Relaxed structures from a DFT study of cleavage through a sheet of Al on Co sites in the (0001) plane of Co (P63/mmc); 4.78 Al per nm² or 1 per 4 primitive cells of the plane, neutral cell, cut between atomic planes 1.98 Å apart

They can include metastable forms, forms that only their symmetry keeps from distorting, and reference structures, such as a clean host or a free molecule. Many lattices were held, and may come from another functional. Learned potentials proposed many of the starting structures, and made any amorphous part.

A slab (1 Al and 31 Co atoms, net moment 48.7 μB), relaxed in PBEsol with the first 8 atoms held:
32
Lattice="4.9146 0 0 2.4573 4.2562 0 0 0 26.4" pbc="T T F"
Co 1.228 0.71 12.203
Co 3.686 0.71 12.203
Co 2.457 2.838 12.203
Co 4.914 2.838 12.203
Co 2.457 1.419 14.188
Co 4.914 1.419 14.188
Co 3.686 3.547 14.188
Co 6.143 3.547 14.188
Co 2.457 1.419 6.298
Co 4.914 1.419 6.298
Co 3.686 3.547 6.3
Co 6.143 3.547 6.298
Co 1.228 0.709 8.224
Co 3.686 0.71 8.226
Co 2.457 2.838 8.224
Co 4.914 2.838 8.224
Co 2.458 1.418 10.236
Co 4.913 1.418 10.236
Co 3.686 3.547 10.234
Co 6.143 3.548 10.236
Co 1.228 0.718 16.175
Co 3.686 0.71 16.152
Co 2.45 2.834 16.175
Co 4.921 2.834 16.175
Co 3.686 3.547 18.145
Co 2.468 1.413 18.15
Co 4.904 1.413 18.15
Co 6.143 3.559 18.15
Co 1.228 0.71 20.075
Co 2.456 2.837 20.075
Co 4.915 2.837 20.075
Al 3.686 0.71 20.4

A periodic cell of the crystal with a sheet of the guest (AlCo31, net moment 47.8 μB), relaxed in PBEsol with its height free:
{"group": "P-6m2", "cell": {"a": 4.915, "c": 15.951}, "sites": [["Al", "1d", "1/3", "2/3", 0.5], ["Co", "1c", "1/3", "2/3", 0], ["Co", "2h", "1/3", "2/3", 0.2484], ["Co", "2i", "2/3", "1/3", 0.1241], ["Co", "2i", "2/3", "1/3", 0.3758], ["Co", "3j", 0.3334, 0.1667, 0], ["Co", "3k", 0.3325, 0.1663, 0.5], ["Co", "6n", 0.1657, 0.3314, 0.372], ["Co", "6n", 0.1665, 0.333, 0.1244], ["Co", "6n", 0.3333, 0.1667, 0.2494]]}
